Relaxed structures: amorphous Tm0.9Ti0.1O1.55 on GaN

The learned potential PET-MAD made the insulator by melting and quenching. DFT then relaxed each cell, the stacks only partly.

A periodic stack with two interfaces, and hydrogen caps where the channel is cut (Ga120H18N120O71Ti4Tm36), relaxed in r2SCAN:
369
Lattice="9.5674 5.5237 0 -9.5674 5.5237 0 0 0 44.8458" pbc="T T T"
Ga 4.772 2.77 0.02
Ga 3.164 5.565 0.041
Ga -1.614 2.718 0.105
Ga -3.217 5.529 0.113
Ga -0.031 5.474 0.271
N 0.01 1.837 0.632
N -7.978 4.613 0.584
N 4.773 4.622 0.612
N -6.368 7.341 0.633
N -3.171 7.387 0.626
N 0.026 7.365 0.626
N -1.583 10.128 0.624
N -4.802 4.607 0.653
N -1.651 4.567 0.732
N 1.598 4.581 0.702
N 6.368 7.347 0.677
N 3.195 7.393 0.661
Ga 0.006 1.836 2.587
Ga -7.973 4.608 2.558
Ga -4.795 4.6 2.591
Ga 1.608 4.591 2.629
Ga 4.786 4.609 2.576
Ga 7.975 4.608 2.566
Ga -6.376 7.356 2.579
Ga -3.184 7.376 2.589
Ga 0.005 7.384 2.596
Ga 3.19 7.373 2.592
Ga 6.369 7.359 2.603
Ga -1.612 4.592 2.66
N 0 0 3.237
N -4.784 2.762 3.237
N -1.595 2.762 3.237
N 1.595 2.762 3.237
N 4.784 2.762 3.237
N -6.378 5.524 3.237
N -3.189 5.524 3.237
N 0 5.524 3.237
N 3.189 5.524 3.237
N 6.378 5.524 3.237
N -1.595 8.286 3.237
N 1.595 8.286 3.237
Ga 0 0 5.194
Ga -4.784 2.762 5.194
Ga -1.595 2.762 5.194
Ga 1.595 2.762 5.194
Ga 4.784 2.762 5.194
Ga -6.378 5.524 5.194
Ga -3.189 5.524 5.194
Ga 0 5.524 5.194
Ga 3.189 5.524 5.194
Ga 6.378 5.524 5.194
Ga -1.595 8.286 5.194
Ga 1.595 8.286 5.194
N -3.189 1.841 5.835
N 0 1.841 5.835
N 3.189 1.841 5.835
N -7.973 4.603 5.835
N -4.784 4.603 5.835
N -1.595 4.603 5.835
N 1.595 4.603 5.835
N 4.784 4.603 5.835
N 7.973 4.603 5.835
N -3.189 7.365 5.835
N 0 7.365 5.835
N 3.189 7.365 5.835
Ga -3.189 1.841 7.791
Ga 0 1.841 7.791
Ga 3.189 1.841 7.791
Ga -7.973 4.603 7.791
Ga -4.784 4.603 7.791
Ga -1.595 4.603 7.791
Ga 1.595 4.603 7.791
Ga 4.784 4.603 7.791
Ga 7.973 4.603 7.791
Ga -3.189 7.365 7.791
Ga 0 7.365 7.791
Ga 3.189 7.365 7.791
N 0 0 8.432
N -4.784 2.762 8.432
N -1.595 2.762 8.432
N 1.595 2.762 8.432
N 4.784 2.762 8.432
N -6.378 5.524 8.432
N -3.189 5.524 8.432
N 0 5.524 8.432
N 3.189 5.524 8.432
N 6.378 5.524 8.432
N -1.595 8.286 8.432
N 1.595 8.286 8.432
Ga 0 0 10.389
Ga -4.784 2.762 10.389
Ga -1.595 2.762 10.389
Ga 1.595 2.762 10.389
Ga 4.784 2.762 10.389
Ga -6.378 5.524 10.389
Ga -3.189 5.524 10.389
Ga 0 5.524 10.389
Ga 3.189 5.524 10.389
Ga 6.378 5.524 10.389
Ga -1.595 8.286 10.389
Ga 1.595 8.286 10.389
N -3.189 1.841 11.029
N 0 1.841 11.029
N 3.189 1.841 11.029
N -7.973 4.603 11.029
N -4.784 4.603 11.029
N -1.595 4.603 11.029
N 1.595 4.603 11.029
N 4.784 4.603 11.029
N 7.973 4.603 11.029
N -3.189 7.365 11.029
N 0 7.365 11.029
N 3.189 7.365 11.029
H -3.189 1.841 12.049
H 0 1.841 12.049
H 3.189 1.841 12.049
H -7.973 4.603 12.049
H -1.595 4.603 12.049
H 4.784 4.603 12.049
H -3.189 7.365 12.049
H 0 7.365 12.049
H 3.189 7.365 12.049
H -3.189 1.841 16.009
H 0 1.841 16.009
H 3.189 1.841 16.009
H -7.973 4.603 16.009
H -1.595 4.603 16.009
H 4.784 4.603 16.009
H -3.189 7.365 16.009
H 0 7.365 16.009
H 3.189 7.365 16.009
N -3.189 1.841 17.029
N 0 1.841 17.029
N 3.189 1.841 17.029
N -7.973 4.603 17.029
N -4.784 4.603 17.029
N -1.595 4.603 17.029
N 1.595 4.603 17.029
N 4.784 4.603 17.029
N 7.973 4.603 17.029
N -3.189 7.365 17.029
N 0 7.365 17.029
N 3.189 7.365 17.029
Ga 0 0 17.669
Ga -4.784 2.762 17.669
Ga -1.595 2.762 17.669
Ga 1.595 2.762 17.669
Ga 4.784 2.762 17.669
Ga -6.378 5.524 17.669
Ga -3.189 5.524 17.669
Ga 0 5.524 17.669
Ga 3.189 5.524 17.669
Ga 6.378 5.524 17.669
Ga -1.595 8.286 17.669
Ga 1.595 8.286 17.669
N 0 0 19.626
N -4.784 2.762 19.626
N -1.595 2.762 19.626
N 1.595 2.762 19.626
N 4.784 2.762 19.626
N -6.378 5.524 19.626
N -3.189 5.524 19.626
N 0 5.524 19.626
N 3.189 5.524 19.626
N 6.378 5.524 19.626
N -1.595 8.286 19.626
N 1.595 8.286 19.626
Ga -3.189 1.841 20.266
Ga 0 1.841 20.266
Ga 3.189 1.841 20.266
Ga -7.973 4.603 20.266
Ga -4.784 4.603 20.266
Ga -1.595 4.603 20.266
Ga 1.595 4.603 20.266
Ga 4.784 4.603 20.266
Ga 7.973 4.603 20.266
Ga -3.189 7.365 20.266
Ga 0 7.365 20.266
Ga 3.189 7.365 20.266
N -3.189 1.841 22.223
N 0 1.841 22.223
N 3.189 1.841 22.223
N -7.973 4.603 22.223
N -4.784 4.603 22.223
N -1.595 4.603 22.223
N 1.595 4.603 22.223
N 4.784 4.603 22.223
N 7.973 4.603 22.223
N -3.189 7.365 22.223
N 0 7.365 22.223
N 3.189 7.365 22.223
Ga 0 0 22.863
Ga -4.784 2.762 22.863
Ga -1.595 2.762 22.863
Ga 1.595 2.762 22.863
Ga 4.784 2.762 22.863
Ga -6.378 5.524 22.863
Ga -3.189 5.524 22.863
Ga 0 5.524 22.863
Ga 3.189 5.524 22.863
Ga 6.378 5.524 22.863
Ga -1.595 8.286 22.863
Ga 1.595 8.286 22.863
N 0 0 24.82
N -4.784 2.762 24.82
N -1.595 2.762 24.82
N 1.595 2.762 24.82
N 4.784 2.762 24.82
N -6.378 5.524 24.82
N -3.189 5.524 24.82
N 0 5.524 24.82
N 3.189 5.524 24.82
N 6.378 5.524 24.82
N -1.595 8.286 24.82
N 1.595 8.286 24.82
Ga -3.182 1.854 25.442
Ga 4.772 4.601 25.422
Ga 0.008 1.844 25.504
Ga 3.189 1.846 25.482
Ga -4.79 4.602 25.452
Ga -1.591 4.598 25.46
Ga 1.583 4.593 25.479
Ga -3.191 7.371 25.451
Ga 0.005 7.367 25.479
Ga 3.18 7.367 25.462
Ga -1.573 10.128 25.454
Ga 1.593 10.124 25.482
N 4.755 4.613 27.339
N -3.168 1.853 27.385
N -7.965 4.6 27.419
N -4.792 4.585 27.389
N -1.598 4.596 27.39
N 1.552 4.58 27.427
N -6.349 7.378 27.441
N -3.185 7.386 27.4
N -0.001 7.384 27.447
N 3.161 7.362 27.408
N -1.543 10.142 27.406
N 0.033 1.858 27.473
Ga 6.371 5.512 27.861
Ga -3.193 5.519 27.968
Ga 3.157 5.505 27.997
Ga -1.601 8.307 28.003
Ga 4.779 8.257 27.983
Ga -1.585 2.774 28.085
Ga 1.648 2.756 28.148
Ga 4.804 2.799 28.05
Ga -6.375 5.521 28.053
Ga -0.027 5.538 28.078
Ga -9.517 5.551 28.142
Ga 1.596 8.304 28.116
O 6.387 5.393 29.678
O 2.962 5.458 29.81
O -3.275 5.553 29.785
O 4.774 8.123 29.841
O -1.586 2.72 29.946
O 4.976 3.131 29.866
O -6.326 5.505 29.873
O -0.293 5.545 29.896
O 1.834 2.747 30.047
O -9.266 5.527 29.967
O 1.59 8.267 29.988
O -1.729 8.395 29.952
Ti 6.486 3.876 30.819
Tm -4.718 4.583 30.935
Tm 0.094 3.726 31.002
Tm 6.626 6.97 31.008
Tm 3.179 7.157 30.958
Tm -1.861 6.355 31.124
Tm 0.06 9.282 31.152
Tm 3.504 3.964 31.282
Tm -7.682 6.335 31.332
O 4.736 5.765 31.896
O 7.666 4.969 31.981
O -3.964 2.911 32.219
O -3.662 8.406 32.262
O 1.72 4.636 32.372
O -0.651 7.642 32.401
O 0.178 2.056 32.461
O -1.001 4.867 32.54
O -6.039 5.26 32.513
O -3.567 5.792 32.601
O 3.164 2.276 32.726
O 0.914 10.309 32.837
O 2.61 7.559 33.162
Tm 0.704 6.274 33.467
Ti -4.997 6.773 33.473
Tm -2.689 4.014 33.567
Tm -0.766 0.524 33.728
Tm 4.749 6.952 33.797
Tm -2.107 8.311 33.862
Tm 1.457 3.022 33.968
Tm -6.766 4.165 34.168
O -2.485 1.858 34.363
O -4.815 3.307 34.863
O -3.801 7.493 34.866
O -5.815 5.939 34.954
O -1.657 10.018 35.038
O 0.746 1.202 35.133
O 0.919 4.861 35.092
O -0.485 7.384 35.131
O 4.387 5.443 35.215
O -2.398 4.784 35.514
O 2.779 2.744 35.67
Tm -3.043 2.8 36.397
Tm 2.775 4.655 36.379
Tm 6.101 4.765 36.424
Tm -4.102 5.893 36.418
Ti -7.497 6.705 36.49
Tm -0.208 9.107 36.488
Tm -0.669 5.593 36.642
O -7.727 4.612 36.699
O 6.167 6.541 37.447
O -4.428 3.988 37.634
O -2.027 9.216 37.632
O -1.437 3.609 37.841
O 4.395 4.397 37.813
O 1.168 4.992 37.826
O -5.738 6.476 37.78
O 0.087 7.459 37.792
O 1.317 1.935 37.885
O -2.528 6.223 37.976
Tm -6.356 4.525 38.629
Tm 4.47 2.663 39.073
Tm 0.292 3.352 39.112
Tm 1.526 6.639 39.122
Tm -1.652 7.827 39.153
Tm -3.023 4.198 39.285
Tm 5.076 6.319 39.273
O 3.353 7.709 39.503
O -3.172 2.157 40.196
O -4.877 4.787 40.358
O -3.462 7.594 40.37
O 4.788 4.549 40.522
O -7.725 4.614 40.497
O 0.136 7.463 40.519
O -0.017 1.91 40.612
O 1.629 4.975 40.565
O -1.619 10.084 40.604
O 3.262 2.051 40.672
O -1.41 4.681 40.684
Tm -1.793 1.177 41.529
Tm 1.595 1.058 41.658
Tm 3.486 8.961 41.663
Tm 0.085 9.35 41.652
Tm 3.136 3.957 41.838
Tm -4.66 6.405 41.793
Tm 6.421 3.786 41.867
Tm 1.021 6.313 42.152
Ti -1.721 4.484 42.419
O 0.033 0.105 42.909
O -6.3 5.443 42.89
O 1.647 8.284 42.906
O -1.447 8.366 42.949
O 1.784 2.733 43.02
O -4.749 2.81 43.029
O 4.801 2.783 42.997
O 6.534 5.577 42.989
O -1.674 2.793 43.066
O -3.129 5.485 43.055
O 2.82 5.639 43.087
O -0.317 5.255 43.275
Ga -0.015 0.011 44.774
Ga -4.76 2.755 44.806
Ga 1.606 2.76 44.827
Ga -6.37 5.51 44.776
Ga 6.386 5.543 44.805
Ga -1.564 8.292 44.781
Ga 1.635 8.297 44.813

A periodic stack with two interfaces, and hydrogen caps where the channel is cut (Ga120H18N120O71Ti4Tm36), relaxed in r2SCAN:
369
Lattice="9.5674 5.5237 0 -9.5674 5.5237 0 0 0 44.7888" pbc="T T T"
Ga -4.742 2.86 0.046
Ga -1.624 2.866 0.015
Ga 1.597 8.285 0.409
N -0.022 1.885 0.626
N 1.599 4.592 0.63
N 4.775 4.631 0.604
N -4.738 4.699 0.637
N 7.955 4.655 0.628
N -6.348 7.349 0.617
N -0.017 7.376 0.642
N 3.218 7.38 0.644
N -3.164 7.46 0.637
N -3.19 1.898 0.686
N -1.576 4.678 0.69
N 1.55 10.15 0.654
Ga -3.182 1.845 2.604
Ga -0.005 1.853 2.575
Ga -7.981 4.634 2.634
Ga -4.77 4.625 2.579
Ga -1.596 4.611 2.6
Ga 1.593 4.598 2.573
Ga 4.786 4.6 2.561
Ga 7.967 4.609 2.571
Ga 3.217 7.349 2.63
Ga -6.368 7.369 2.567
Ga -3.191 7.377 2.569
Ga -0.032 7.351 2.622
N 0 0 3.237
N -4.784 2.762 3.237
N -1.595 2.762 3.237
N 1.595 2.762 3.237
N 4.784 2.762 3.237
N -6.378 5.524 3.237
N -3.189 5.524 3.237
N 0 5.524 3.237
N 3.189 5.524 3.237
N 6.378 5.524 3.237
N -1.595 8.286 3.237
N 1.595 8.286 3.237
Ga 0 0 5.194
Ga -4.784 2.762 5.194
Ga -1.595 2.762 5.194
Ga 1.595 2.762 5.194
Ga 4.784 2.762 5.194
Ga -6.378 5.524 5.194
Ga -3.189 5.524 5.194
Ga 0 5.524 5.194
Ga 3.189 5.524 5.194
Ga 6.378 5.524 5.194
Ga -1.595 8.286 5.194
Ga 1.595 8.286 5.194
N -3.189 1.841 5.835
N 0 1.841 5.835
N 3.189 1.841 5.835
N -7.973 4.603 5.835
N -4.784 4.603 5.835
N -1.595 4.603 5.835
N 1.595 4.603 5.835
N 4.784 4.603 5.835
N 7.973 4.603 5.835
N -3.189 7.365 5.835
N 0 7.365 5.835
N 3.189 7.365 5.835
Ga -3.189 1.841 7.792
Ga 0 1.841 7.792
Ga 3.189 1.841 7.792
Ga -7.973 4.603 7.792
Ga -4.784 4.603 7.792
Ga -1.595 4.603 7.792
Ga 1.595 4.603 7.792
Ga 4.784 4.603 7.792
Ga 7.973 4.603 7.792
Ga -3.189 7.365 7.792
Ga 0 7.365 7.792
Ga 3.189 7.365 7.792
N 0 0 8.432
N -4.784 2.762 8.432
N -1.595 2.762 8.432
N 1.595 2.762 8.432
N 4.784 2.762 8.432
N -6.378 5.524 8.432
N -3.189 5.524 8.432
N 0 5.524 8.432
N 3.189 5.524 8.432
N 6.378 5.524 8.432
N -1.595 8.286 8.432
N 1.595 8.286 8.432
Ga 0 0 10.389
Ga -4.784 2.762 10.389
Ga -1.595 2.762 10.389
Ga 1.595 2.762 10.389
Ga 4.784 2.762 10.389
Ga -6.378 5.524 10.389
Ga -3.189 5.524 10.389
Ga 0 5.524 10.389
Ga 3.189 5.524 10.389
Ga 6.378 5.524 10.389
Ga -1.595 8.286 10.389
Ga 1.595 8.286 10.389
N -3.189 1.841 11.029
N 0 1.841 11.029
N 3.189 1.841 11.029
N -7.973 4.603 11.029
N -4.784 4.603 11.029
N -1.595 4.603 11.029
N 1.595 4.603 11.029
N 4.784 4.603 11.029
N 7.973 4.603 11.029
N -3.189 7.365 11.029
N 0 7.365 11.029
N 3.189 7.365 11.029
H -3.189 1.841 12.049
H 0 1.841 12.049
H 3.189 1.841 12.049
H -7.973 4.603 12.049
H -1.595 4.603 12.049
H 4.784 4.603 12.049
H -3.189 7.365 12.049
H 0 7.365 12.049
H 3.189 7.365 12.049
H -3.189 1.841 16.009
H 0 1.841 16.009
H 3.189 1.841 16.009
H -7.973 4.603 16.009
H -1.595 4.603 16.009
H 4.784 4.603 16.009
H -3.189 7.365 16.009
H 0 7.365 16.009
H 3.189 7.365 16.009
N -3.189 1.841 17.029
N 0 1.841 17.029
N 3.189 1.841 17.029
N -7.973 4.603 17.029
N -4.784 4.603 17.029
N -1.595 4.603 17.029
N 1.595 4.603 17.029
N 4.784 4.603 17.029
N 7.973 4.603 17.029
N -3.189 7.365 17.029
N 0 7.365 17.029
N 3.189 7.365 17.029
Ga 0 0 17.669
Ga -4.784 2.762 17.669
Ga -1.595 2.762 17.669
Ga 1.595 2.762 17.669
Ga 4.784 2.762 17.669
Ga -6.378 5.524 17.669
Ga -3.189 5.524 17.669
Ga 0 5.524 17.669
Ga 3.189 5.524 17.669
Ga 6.378 5.524 17.669
Ga -1.595 8.286 17.669
Ga 1.595 8.286 17.669
N 0 0 19.626
N -4.784 2.762 19.626
N -1.595 2.762 19.626
N 1.595 2.762 19.626
N 4.784 2.762 19.626
N -6.378 5.524 19.626
N -3.189 5.524 19.626
N 0 5.524 19.626
N 3.189 5.524 19.626
N 6.378 5.524 19.626
N -1.595 8.286 19.626
N 1.595 8.286 19.626
Ga -3.189 1.841 20.266
Ga 0 1.841 20.266
Ga 3.189 1.841 20.266
Ga -7.973 4.603 20.266
Ga -4.784 4.603 20.266
Ga -1.595 4.603 20.266
Ga 1.595 4.603 20.266
Ga 4.784 4.603 20.266
Ga 7.973 4.603 20.266
Ga -3.189 7.365 20.266
Ga 0 7.365 20.266
Ga 3.189 7.365 20.266
N -3.189 1.841 22.223
N 0 1.841 22.223
N 3.189 1.841 22.223
N -7.973 4.603 22.223
N -4.784 4.603 22.223
N -1.595 4.603 22.223
N 1.595 4.603 22.223
N 4.784 4.603 22.223
N 7.973 4.603 22.223
N -3.189 7.365 22.223
N 0 7.365 22.223
N 3.189 7.365 22.223
Ga 0 0 22.863
Ga -4.784 2.762 22.863
Ga -1.595 2.762 22.863
Ga 1.595 2.762 22.863
Ga 4.784 2.762 22.863
Ga -6.378 5.524 22.863
Ga -3.189 5.524 22.863
Ga 0 5.524 22.863
Ga 3.189 5.524 22.863
Ga 6.378 5.524 22.863
Ga -1.595 8.286 22.863
Ga 1.595 8.286 22.863
N 0 0 24.82
N -4.784 2.762 24.82
N -1.595 2.762 24.82
N 1.595 2.762 24.82
N 4.784 2.762 24.82
N -6.378 5.524 24.82
N -3.189 5.524 24.82
N 0 5.524 24.82
N 3.189 5.524 24.82
N 6.378 5.524 24.82
N -1.595 8.286 24.82
N 1.595 8.286 24.82
Ga 0.006 7.363 25.444
Ga 0.003 1.837 25.469
Ga -4.797 4.59 25.451
Ga -1.596 4.592 25.453
Ga 1.601 4.594 25.468
Ga 4.784 4.605 25.481
Ga 7.975 4.614 25.457
Ga -6.38 7.36 25.494
Ga -3.196 7.366 25.458
Ga 3.184 7.359 25.474
Ga 6.38 7.362 25.466
Ga 1.591 10.127 25.462
N 0.008 1.809 27.414
N -4.831 4.535 27.387
N 1.591 4.549 27.42
N -1.613 4.556 27.403
N 4.782 4.594 27.425
N 7.988 4.613 27.398
N -3.2 7.339 27.411
N 0.001 7.332 27.383
N 3.149 7.322 27.416
N 6.39 7.337 27.399
N 1.577 10.106 27.406
N -6.388 7.319 27.473
Ga -3.249 5.458 27.945
Ga -1.586 8.295 27.95
Ga -0.002 5.482 27.978
Ga 1.577 8.26 28.039
Ga -1.599 2.712 28.053
Ga 1.576 2.722 28.088
Ga -6.393 5.449 28.056
Ga 3.174 5.497 28.086
Ga 6.384 5.518 28.065
Ga 4.769 8.196 28.074
Ga -4.781 8.278 28.095
Ga 0.01 11.029 28.078
O -3.335 5.37 29.79
O -0.08 5.47 29.826
O 4.808 8.037 29.847
O -1.504 8.313 29.784
O -1.332 2.467 29.883
O 4.653 2.801 29.916
O 3.079 5.33 29.912
O 6.466 5.366 29.889
O 1.484 8.562 29.87
O 1.46 2.642 30
O -6.441 5.296 29.967
O -9.454 5.525 29.982
Tm -1.76 6.431 30.575
Ti -0.124 1.872 30.996
Tm -4.556 4.115 31.036
Tm 4.806 4.73 31.039
Ti 1.678 9.88 30.999
Tm 1.433 4.728 31.126
Tm -6.302 7.227 31.104
Tm -1.595 9.994 31.082
O -8.015 6.214 32.016
O 0.034 3.329 32.203
O 3.037 9.152 32.227
O 3.223 3.65 32.297
O -3.101 9.022 32.272
O -1.282 0.868 32.427
O -4.98 6.125 32.415
O 0.182 9.387 32.361
O 1.266 6.289 32.585
O -3.284 3.482 32.675
O -1.777 6.194 32.658
O 4.601 6.015 32.858
Tm 2.923 7.25 33.446
Tm -1.403 4.196 33.485
Tm -3.496 7.281 33.503
Tm 6.402 7.019 33.581
Tm -0.179 7.522 33.562
Tm -9.188 5.6 33.667
Tm -5.802 4.79 33.957
Ti 3.56 4.068 34.095
O 2.359 2.972 34.821
O 1.378 8.245 34.771
O 4.974 3.139 34.886
O 4.449 8.435 34.946
O -1.846 7.621 35.049
O -2.026 2.83 35.075
O -0.314 5.414 35.081
O 2.974 5.546 35.109
O -4.276 5.798 35.061
O -7.374 5.565 35.164
O 8.723 5.121 35.373
O 6.057 5.873 35.443
Tm -2.737 9.407 36.092
Tm 1.251 4.167 36.264
Tm -5.653 7.145 36.294
Tm -3.59 4.159 36.357
Tm 4.368 6.784 36.388
Tm 1.033 9.638 36.45
Ti -0.885 6.557 36.501
Tm -1.523 1.272 36.663
O -0.74 8.298 37.265
O -0.175 2.933 37.429
O -2.134 5.544 37.419
O -3.56 2.309 37.521
O 0.567 5.842 37.542
O 2.553 2.829 37.559
O -4.195 8.169 37.626
O -4.997 5.375 37.693
O 7.061 5.131 37.833
O 2.38 8.705 37.81
O -9.333 5.581 37.948
O 3.699 5.862 38.206
Tm 4.005 3.849 38.883
Tm 1.183 1.738 38.976
Tm -0.624 4.441 39.043
Tm -3.464 6.496 39.042
Tm 1.835 7.078 39.141
Tm -1.029 9.524 39.113
Tm 6.019 6.378 39.243
Tm -6.112 4.36 39.309
O 0.737 5.556 40.246
O -2.501 8.093 40.156
O -0.159 2.719 40.299
O 2.75 2.916 40.319
O -2.108 5.271 40.263
O -7.618 5.594 40.314
O 3.337 8.008 40.42
O 0.398 8.403 40.412
O 4.934 5.015 40.51
O 7.696 5.373 40.473
O -4.801 5.655 40.542
O -3.26 2.27 40.764
Tm -1.047 6.747 41.59
Tm -1.349 1.522 41.739
Tm 6.427 3.928 41.793
Tm -3.4 4.228 41.811
Tm 1.595 4.363 41.839
Tm -6.164 6.989 41.817
Tm 4.502 6.818 41.897
Tm 1.199 9.888 41.861
O -4.71 8.269 42.849
O -0.088 0.123 42.902
O 0.178 5.599 42.943
O 3.064 5.582 42.904
O 6.318 5.795 42.945
O -1.393 8.493 42.885
O 1.778 2.577 42.954
O -4.799 3.033 43.034
O -1.823 3.118 43.015
O -6.7 5.243 42.975
O -2.768 5.884 42.958
Ga -0.052 0.066 44.75
Ga 4.798 2.785 44.707
Ga 3.167 5.512 44.747
Ga -3.103 5.646 44.745
Ga -1.583 8.354 44.718
Ga 1.611 2.726 44.769
Ga -6.383 5.495 44.774
Ga 0.008 5.518 44.756
Ga 6.364 5.609 44.783
